Relaxed structures from a DFT study of acetic acid adsorbed on hydroxylated anatase TiO2(001), with 4.7 terminal OH per nm²

They can include metastable forms and reference structures, such as a clean host or a free molecule. Learned potentials proposed many of the starting structures, and made any amorphous part.

A slab (C2H16O80Ti36), relaxed in r2SCAN+rVV10 with the first 63 atoms held:
134
Lattice="11.3252 0 0 0 11.3252 0 0 0 33" pbc="T T F"
H 8.209 0.358 5
H 1.219 0.565 5.51
H 5.074 3.08 5.616
O 7.602 0.597 5.709
H 11.316 2.146 5.725
O 0.296 0.587 5.818
O 3.492 0.589 5.821
H 3.692 1.567 5.768
H 7.426 2.144 5.76
O 11.254 3.138 5.788
O 4.137 3.077 5.883
O 7.269 3.125 5.881
O 0.017 5.879 6.621
O 3.733 5.895 6.627
O 7.56 5.909 6.598
O 11.28 9.149 6.622
O 3.805 9.166 6.598
O 7.571 9.197 6.658
Ti 11.31 4.165 7.205
Ti 3.755 10.856 7.22
Ti 7.536 10.867 7.233
Ti 3.772 4.221 7.28
Ti 7.527 4.213 7.252
Ti 11.322 10.812 7.269
Ti -0.001 7.499 7.414
Ti 3.772 7.538 7.405
Ti 7.549 7.511 7.417
O 9.453 11.131 7.65
O 5.666 11.151 7.643
O 1.909 3.917 7.657
O 9.411 4.004 7.693
O 5.644 4.198 7.778
O 5.663 7.532 7.775
O 9.434 7.519 7.785
O 1.884 7.566 7.78
O 1.871 10.9 7.752
O 3.765 3.738 9.233
O 7.541 3.722 9.218
O 11.323 3.737 9.187
O 7.551 11.246 9.197
O 11.315 11.25 9.237
O 3.781 11.277 9.204
O 3.774 7.502 9.328
O 7.546 7.479 9.333
O 11.324 7.494 9.337
Ti 1.874 3.714 9.639
Ti 9.431 3.734 9.633
Ti 5.655 11.305 9.639
Ti 9.438 11.298 9.65
Ti 5.659 3.75 9.663
Ti 1.887 7.501 9.727
Ti 5.658 7.518 9.728
Ti 9.437 7.51 9.728
Ti 1.89 11.271 9.658
O 1.877 1.839 10.058
O 5.665 1.846 10.059
O 9.434 1.844 10.06
O 1.883 5.615 10.093
O 5.657 5.631 10.125
O 9.435 5.617 10.103
O 1.894 9.389 10.119
O 5.66 9.404 10.093
O 9.427 9.398 10.096
O 5.644 11.284 11.607
O 9.476 11.293 11.649
O 1.902 3.723 11.664
O 5.661 3.722 11.695
O 9.381 3.726 11.66
O 1.88 7.511 11.668
O 5.66 7.521 11.698
O 9.456 7.504 11.691
O 1.867 11.294 11.662
Ti 1.872 9.413 12.045
Ti 5.68 9.411 12.035
Ti 5.644 1.827 12.078
Ti 1.88 1.864 12.098
Ti 9.416 1.869 12.082
Ti 1.884 5.613 12.085
Ti 5.659 5.591 12.119
Ti 9.409 5.594 12.111
Ti 9.496 9.411 12.059
O 3.781 9.417 12.438
O 7.578 9.415 12.428
O 3.755 1.823 12.531
O 7.538 1.775 12.482
O 11.307 1.871 12.512
O 11.315 5.547 12.508
O 3.773 5.629 12.526
O 0.024 9.373 12.504
O 7.524 5.642 12.563
O 5.662 1.477 13.985
O 1.885 6.036 13.978
O 1.898 9.377 13.996
O 9.473 9.357 14.007
O 5.684 9.463 13.986
O 1.87 1.762 14.092
O 9.385 1.85 14.073
O 5.618 5.781 14.118
O 9.43 5.763 14.06
Ti 3.809 9.433 14.344
Ti 7.6 9.394 14.332
Ti 3.776 1.431 14.513
Ti 7.542 1.407 14.46
Ti 11.301 1.532 14.473
Ti 11.309 5.99 14.454
Ti 3.759 6.107 14.48
Ti 0.072 9.392 14.493
Ti 7.54 6.041 14.56
O 11.145 11.188 14.892
O 11.207 7.661 15.127
O 3.803 7.786 15.14
O 7.534 7.755 15.118
O 3.731 11.067 15.143
O 7.636 11.067 15.096
O 4.053 2.49 15.916
O 7.198 2.495 15.914
O 0.279 4.969 15.879
O 3.394 4.979 15.893
H 3.844 3.467 15.977
O 7.584 5.052 16.014
O 11.249 2.471 16.089
H 0.111 3.993 16.05
H 7.524 4.06 16.057
H 2.448 4.961 16.129
H 6.258 2.49 16.172
O 1.039 9.636 16.474
H 0.492 7.436 16.702
H 10.612 2.208 16.761
C 1.501 8.867 17.322
O 1.113 7.623 17.454
H 3.508 8.839 17.913
C 2.574 9.288 18.262
H 2.673 10.369 18.261
H 2.383 8.901 19.262

A slab (C2H16O80Ti36), relaxed in r2SCAN+rVV10 with the first 63 atoms held:
134
Lattice="11.3252 0 0 0 11.3252 0 0 0 33" pbc="T T F"
H 8.209 0.358 5
H 1.219 0.565 5.51
H 5.074 3.08 5.616
O 7.602 0.597 5.709
H 11.316 2.146 5.725
O 0.296 0.587 5.818
O 3.492 0.589 5.821
H 3.692 1.567 5.768
H 7.426 2.144 5.76
O 11.254 3.138 5.788
O 4.137 3.077 5.883
O 7.269 3.125 5.881
O 0.017 5.879 6.621
O 3.733 5.895 6.627
O 7.56 5.909 6.598
O 11.28 9.149 6.622
O 3.805 9.166 6.598
O 7.571 9.197 6.658
Ti 11.31 4.165 7.205
Ti 3.755 10.856 7.22
Ti 7.536 10.867 7.233
Ti 3.772 4.221 7.28
Ti 7.527 4.213 7.252
Ti 11.322 10.812 7.269
Ti -0.001 7.499 7.414
Ti 3.772 7.538 7.405
Ti 7.549 7.511 7.417
O 9.453 11.131 7.65
O 5.666 11.151 7.643
O 1.909 3.917 7.657
O 9.411 4.004 7.693
O 5.644 4.198 7.778
O 5.663 7.532 7.775
O 9.434 7.519 7.785
O 1.884 7.566 7.78
O 1.871 10.9 7.752
O 3.765 3.738 9.233
O 7.541 3.722 9.218
O 11.323 3.737 9.187
O 7.551 11.246 9.197
O 11.315 11.25 9.237
O 3.781 11.277 9.204
O 3.774 7.502 9.328
O 7.546 7.479 9.333
O 11.324 7.494 9.337
Ti 1.874 3.714 9.639
Ti 9.431 3.734 9.633
Ti 5.655 11.305 9.639
Ti 9.438 11.298 9.65
Ti 5.659 3.75 9.663
Ti 1.887 7.501 9.727
Ti 5.658 7.518 9.728
Ti 9.437 7.51 9.728
Ti 1.89 11.271 9.658
O 1.877 1.839 10.058
O 5.665 1.846 10.059
O 9.434 1.844 10.06
O 1.883 5.615 10.093
O 5.657 5.631 10.125
O 9.435 5.617 10.103
O 1.894 9.389 10.119
O 5.66 9.404 10.093
O 9.427 9.398 10.096
O 5.65 11.288 11.608
O 9.432 11.295 11.635
O 1.868 3.721 11.673
O 5.66 3.725 11.695
O 9.441 3.727 11.68
O 1.892 7.505 11.689
O 5.662 7.522 11.692
O 9.433 7.512 11.684
O 1.883 11.293 11.651
Ti 1.887 9.408 12.038
Ti 5.66 9.412 12.029
Ti 9.431 9.415 12.028
Ti 1.874 1.85 12.11
Ti 5.649 1.833 12.083
Ti 9.426 1.864 12.093
Ti 1.89 5.596 12.112
Ti 5.674 5.595 12.12
Ti 9.436 5.603 12.118
O 3.773 9.427 12.432
O 7.546 9.413 12.427
O 11.322 9.404 12.425
O 3.758 1.847 12.537
O 7.543 1.823 12.507
O 11.307 1.818 12.545
O 3.778 5.624 12.536
O 0.007 5.623 12.55
O 7.553 5.613 12.559
O 5.661 1.444 13.982
O 1.882 9.427 13.986
O 5.658 9.44 13.984
O 9.438 9.41 13.978
O 1.873 1.647 14.078
O 9.401 1.673 14.075
O 1.9 5.867 14.069
O 5.655 5.853 14.076
O 9.454 5.89 14.054
Ti 3.773 9.435 14.349
Ti 11.321 9.411 14.34
Ti 7.547 9.397 14.35
Ti 3.774 1.41 14.508
Ti 7.535 1.379 14.476
Ti 11.305 1.418 14.52
Ti 0.002 6.087 14.515
Ti 3.792 6.102 14.496
Ti 7.563 6.067 14.549
O 0.022 7.773 15.131
O 3.761 7.774 15.115
O 7.543 7.778 15.146
O 7.577 11.044 15.139
O 11.317 11.066 15.123
O 3.742 11.053 15.165
O 4.018 2.495 15.896
O 7.196 2.501 15.897
H 3.949 3.497 15.928
H 11.122 4.051 15.908
O 11.228 2.512 15.95
H 7.545 4.052 16.028
O 3.799 5.031 15.986
O 7.607 5.043 15.97
O 11.322 5.035 15.984
H 6.26 2.491 16.164
H 3.152 5.199 16.698
H 0.393 2.472 16.82
H 1.023 4.905 17.203
O 1.791 4.875 17.862
O 1.247 2.711 18.168
C 1.961 3.668 18.407
H 4.045 3.654 18.715
C 3.138 3.613 19.323
H 3.128 2.684 19.883
H 3.15 4.476 19.986

A slab (C2H16O80Ti36), relaxed in r2SCAN+rVV10 with the first 63 atoms held:
134
Lattice="11.3252 0 0 0 11.3252 0 0 0 33" pbc="T T F"
H 8.209 0.358 5
H 1.219 0.565 5.51
H 5.074 3.08 5.616
O 7.602 0.597 5.709
H 11.316 2.146 5.725
O 0.296 0.587 5.818
O 3.492 0.589 5.821
H 3.692 1.567 5.768
H 7.426 2.144 5.76
O 11.254 3.138 5.788
O 4.137 3.077 5.883
O 7.269 3.125 5.881
O 0.017 5.879 6.621
O 3.733 5.895 6.627
O 7.56 5.909 6.598
O 11.28 9.149 6.622
O 3.805 9.166 6.598
O 7.571 9.197 6.658
Ti 11.31 4.165 7.205
Ti 3.755 10.856 7.22
Ti 7.536 10.867 7.233
Ti 3.772 4.221 7.28
Ti 7.527 4.213 7.252
Ti 11.322 10.812 7.269
Ti -0.001 7.499 7.414
Ti 3.772 7.538 7.405
Ti 7.549 7.511 7.417
O 9.453 11.131 7.65
O 5.666 11.151 7.643
O 1.909 3.917 7.657
O 9.411 4.004 7.693
O 5.644 4.198 7.778
O 5.663 7.532 7.775
O 9.434 7.519 7.785
O 1.884 7.566 7.78
O 1.871 10.9 7.752
O 3.765 3.738 9.233
O 7.541 3.722 9.218
O 11.323 3.737 9.187
O 7.551 11.246 9.197
O 11.315 11.25 9.237
O 3.781 11.277 9.204
O 3.774 7.502 9.328
O 7.546 7.479 9.333
O 11.324 7.494 9.337
Ti 1.874 3.714 9.639
Ti 9.431 3.734 9.633
Ti 5.655 11.305 9.639
Ti 9.438 11.298 9.65
Ti 5.659 3.75 9.663
Ti 1.887 7.501 9.727
Ti 5.658 7.518 9.728
Ti 9.437 7.51 9.728
Ti 1.89 11.271 9.658
O 1.877 1.839 10.058
O 5.665 1.846 10.059
O 9.434 1.844 10.06
O 1.883 5.615 10.093
O 5.657 5.631 10.125
O 9.435 5.617 10.103
O 1.894 9.389 10.119
O 5.66 9.404 10.093
O 9.427 9.398 10.096
O 5.64 11.284 11.608
O 9.474 11.293 11.649
O 1.901 3.723 11.664
O 5.659 3.721 11.695
O 9.378 3.726 11.66
O 1.878 7.511 11.668
O 5.658 7.521 11.698
O 9.453 7.504 11.691
O 1.864 11.294 11.663
Ti 1.87 9.413 12.046
Ti 5.677 9.411 12.036
Ti 5.642 1.827 12.078
Ti 1.879 1.864 12.098
Ti 9.414 1.87 12.082
Ti 1.883 5.613 12.084
Ti 5.658 5.591 12.119
Ti 9.407 5.595 12.111
Ti 9.493 9.41 12.059
O 3.777 9.416 12.44
O 7.575 9.416 12.428
O 3.753 1.823 12.531
O 7.535 1.773 12.482
O 11.305 1.873 12.511
O 11.313 5.547 12.507
O 3.772 5.63 12.526
O 0.022 9.372 12.504
O 7.522 5.642 12.563
O 5.66 1.478 13.985
O 1.883 6.036 13.977
O 1.894 9.378 13.999
O 9.47 9.354 14.007
O 5.681 9.464 13.987
O 1.868 1.765 14.093
O 9.382 1.854 14.072
O 5.617 5.78 14.118
O 9.428 5.762 14.06
Ti 3.805 9.432 14.346
Ti 7.597 9.394 14.332
Ti 3.774 1.431 14.513
Ti 7.54 1.407 14.459
Ti 11.298 1.536 14.471
Ti 11.308 5.988 14.453
Ti 3.757 6.106 14.479
Ti 0.068 9.392 14.492
Ti 7.538 6.04 14.56
O 11.14 11.191 14.881
O 11.206 7.659 15.126
O 3.801 7.784 15.14
O 7.532 7.755 15.118
O 3.727 11.067 15.144
O 7.635 11.067 15.095
O 4.05 2.489 15.918
O 7.197 2.494 15.915
O 0.279 4.966 15.877
O 3.39 4.976 15.891
H 3.842 3.466 15.978
O 7.582 5.051 16.014
O 11.244 2.469 16.09
H 0.109 3.99 16.051
H 7.522 4.059 16.057
H 2.442 4.956 16.122
H 6.257 2.489 16.173
O 1.008 9.646 16.481
H 0.469 7.442 16.698
H 10.6 2.21 16.757
C 1.443 8.884 17.349
O 1.063 7.636 17.47
H 3.412 8.837 18.066
C 2.469 9.32 18.334
H 2.591 10.397 18.299
H 2.204 8.979 19.335

A slab (C2H16O80Ti36), relaxed in r2SCAN+rVV10 with the first 63 atoms held:
134
Lattice="11.3252 0 0 0 11.3252 0 0 0 33" pbc="T T F"
H 8.209 0.358 5
H 1.219 0.565 5.51
H 5.074 3.08 5.616
O 7.602 0.597 5.709
H 11.316 2.146 5.725
O 0.296 0.587 5.818
O 3.492 0.589 5.821
H 3.692 1.567 5.768
H 7.426 2.144 5.76
O 11.254 3.138 5.788
O 4.137 3.077 5.883
O 7.269 3.125 5.881
O 0.017 5.879 6.621
O 3.733 5.895 6.627
O 7.56 5.909 6.598
O 11.28 9.149 6.622
O 3.805 9.166 6.598
O 7.571 9.197 6.658
Ti 11.31 4.165 7.205
Ti 3.755 10.856 7.22
Ti 7.536 10.867 7.233
Ti 3.772 4.221 7.28
Ti 7.527 4.213 7.252
Ti 11.322 10.812 7.269
Ti -0.001 7.499 7.414
Ti 3.772 7.538 7.405
Ti 7.549 7.511 7.417
O 9.453 11.131 7.65
O 5.666 11.151 7.643
O 1.909 3.917 7.657
O 9.411 4.004 7.693
O 5.644 4.198 7.778
O 5.663 7.532 7.775
O 9.434 7.519 7.785
O 1.884 7.566 7.78
O 1.871 10.9 7.752
O 3.765 3.738 9.233
O 7.541 3.722 9.218
O 11.323 3.737 9.187
O 7.551 11.246 9.197
O 11.315 11.25 9.237
O 3.781 11.277 9.204
O 3.774 7.502 9.328
O 7.546 7.479 9.333
O 11.324 7.494 9.337
Ti 1.874 3.714 9.639
Ti 9.431 3.734 9.633
Ti 5.655 11.305 9.639
Ti 9.438 11.298 9.65
Ti 5.659 3.75 9.663
Ti 1.887 7.501 9.727
Ti 5.658 7.518 9.728
Ti 9.437 7.51 9.728
Ti 1.89 11.271 9.658
O 1.877 1.839 10.058
O 5.665 1.846 10.059
O 9.434 1.844 10.06
O 1.883 5.615 10.093
O 5.657 5.631 10.125
O 9.435 5.617 10.103
O 1.894 9.389 10.119
O 5.66 9.404 10.093
O 9.427 9.398 10.096
O 5.653 11.299 11.63
O 9.433 11.286 11.621
O 1.884 3.715 11.67
O 5.654 3.722 11.693
O 9.432 3.717 11.684
O 1.886 7.506 11.682
O 5.65 7.523 11.686
O 9.435 7.509 11.685
O 1.893 11.292 11.653
Ti 1.882 9.408 12.039
Ti 5.657 9.419 12.027
Ti 9.433 9.407 12.028
Ti 9.437 1.849 12.078
Ti 1.886 1.857 12.097
Ti 5.663 1.857 12.102
Ti 1.878 5.603 12.111
Ti 5.65 5.61 12.126
Ti 9.436 5.596 12.125
O 3.77 9.4 12.431
O 7.545 9.385 12.422
O 11.321 9.385 12.428
O 0.005 1.8 12.517
O 7.546 1.8 12.51
O 3.766 5.595 12.543
O 11.321 5.587 12.549
O 3.772 1.807 12.563
O 7.538 5.599 12.559
O 9.434 1.575 14.017
O 9.433 5.913 14.048
O 1.887 5.967 14.027
O 1.886 9.456 13.991
O 5.657 9.463 13.975
O 9.429 9.471 13.978
O 1.868 1.736 14.099
O 5.687 1.682 14.087
O 5.639 5.939 14.061
Ti 3.772 9.449 14.345
Ti 7.544 9.402 14.341
Ti 11.318 9.421 14.348
Ti 0.009 1.424 14.494
Ti 7.568 1.387 14.484
Ti 3.778 1.459 14.533
Ti 3.755 6.134 14.507
Ti 7.542 6.085 14.519
Ti 11.322 6.101 14.529
O 3.787 7.818 15.137
O 7.543 7.794 15.143
O 11.308 7.814 15.148
O 0.008 11.088 15.124
O 3.778 11.106 15.132
O 7.517 11.065 15.133
H 3.587 3.499 15.914
H 7.722 4.032 15.919
O 3.67 5.036 15.927
O 7.549 5.012 15.921
O 0.051 5.067 15.938
O 7.802 2.447 15.986
O 3.795 2.517 15.999
O 11.042 2.518 15.952
H 0.014 4.075 16.017
H 10.13 2.483 16.282
H 7.155 2.344 16.712
H 4.142 5.099 16.807
H 4.928 2.725 17.145
O 5.726 2.813 17.755
O 4.981 4.897 18.161
C 5.805 4.017 18.329
H 7.826 4.529 18.524
C 7.02 4.182 19.177
H 7.322 3.242 19.634
H 6.843 4.947 19.927

A slab (H12O78Ti36), relaxed in r2SCAN+rVV10 with the first 63 atoms held:
126
Lattice="11.3252 0 0 0 11.3252 0 0 0 29" pbc="T T F"
H 8.209 0.358 5
H 1.219 0.565 5.51
H 5.074 3.08 5.616
O 7.602 0.597 5.709
H 11.316 2.146 5.725
O 0.296 0.587 5.818
O 3.492 0.589 5.821
H 3.692 1.567 5.768
H 7.426 2.144 5.76
O 11.254 3.138 5.788
O 4.137 3.077 5.883
O 7.269 3.125 5.881
O 0.017 5.879 6.621
O 3.733 5.895 6.627
O 7.56 5.909 6.598
O 11.28 9.149 6.622
O 3.805 9.166 6.598
O 7.571 9.197 6.658
Ti 11.31 4.165 7.205
Ti 3.755 10.856 7.22
Ti 7.536 10.867 7.233
Ti 3.772 4.221 7.28
Ti 7.527 4.213 7.252
Ti 11.322 10.812 7.269
Ti -0.001 7.499 7.414
Ti 3.772 7.538 7.405
Ti 7.549 7.511 7.417
O 9.453 11.131 7.65
O 5.666 11.151 7.643
O 1.909 3.917 7.657
O 9.411 4.004 7.693
O 5.644 4.198 7.778
O 5.663 7.532 7.775
O 9.434 7.519 7.785
O 1.884 7.566 7.78
O 1.871 10.9 7.752
O 3.765 3.738 9.233
O 7.541 3.722 9.218
O 11.323 3.737 9.187
O 7.551 11.246 9.197
O 11.315 11.25 9.237
O 3.781 11.277 9.204
O 3.774 7.502 9.328
O 7.546 7.479 9.333
O 11.324 7.494 9.337
Ti 1.874 3.714 9.639
Ti 9.431 3.734 9.633
Ti 5.655 11.305 9.639
Ti 9.438 11.298 9.65
Ti 5.659 3.75 9.663
Ti 1.887 7.501 9.727
Ti 5.658 7.518 9.728
Ti 9.437 7.51 9.728
Ti 1.89 11.271 9.658
O 1.877 1.839 10.058
O 5.665 1.846 10.059
O 9.434 1.844 10.06
O 1.883 5.615 10.093
O 5.657 5.631 10.125
O 9.435 5.617 10.103
O 1.894 9.389 10.119
O 5.66 9.404 10.093
O 9.427 9.398 10.096
O 5.644 11.288 11.608
O 9.438 11.294 11.636
O 1.87 3.721 11.672
O 5.666 3.721 11.694
O 9.432 3.723 11.68
O 1.886 7.512 11.67
O 5.657 7.516 11.699
O 9.429 7.507 11.687
O 1.884 11.294 11.656
Ti 1.884 9.413 12.039
Ti 5.654 9.409 12.03
Ti 9.428 9.413 12.028
Ti 5.652 1.83 12.084
Ti 1.885 1.861 12.106
Ti 9.429 1.863 12.095
Ti 1.881 5.612 12.096
Ti 5.667 5.589 12.126
Ti 9.434 5.6 12.127
O 3.768 9.409 12.435
O 7.542 9.407 12.421
O 11.32 9.382 12.425
O 3.761 1.841 12.537
O 7.551 1.809 12.507
O 11.315 1.804 12.547
O 3.776 5.612 12.53
O 11.323 5.596 12.541
O 7.542 5.616 12.575
O 5.669 1.453 13.984
O 1.895 6.043 13.989
O 1.878 9.43 13.993
O 9.431 9.427 13.973
O 5.658 9.475 13.979
O 1.876 1.719 14.096
O 9.413 1.7 14.09
O 5.631 5.795 14.112
O 9.454 5.871 14.068
Ti 7.542 9.4 14.344
Ti 11.316 9.405 14.34
Ti 3.77 9.435 14.356
Ti 0.003 1.434 14.514
Ti 3.787 1.424 14.522
Ti 7.543 1.382 14.477
Ti 0.011 6.094 14.509
Ti 3.77 6.104 14.482
Ti 7.557 6.055 14.557
O 3.806 7.783 15.118
O 7.528 7.774 15.126
O 11.303 7.796 15.145
O 7.589 11.05 15.138
O 11.295 11.095 15.098
O 3.733 11.065 15.16
O 4.061 2.493 15.911
O 7.224 2.494 15.912
O 0.251 5.027 15.899
O 3.42 4.977 15.9
O 11.268 2.49 16.036
H 3.855 3.471 15.977
H 0.104 4.044 16.01
H 7.548 4.054 16.042
O 7.613 5.045 15.989
H 6.295 2.48 16.205
H 2.486 4.982 16.174
H 10.702 2.225 16.77
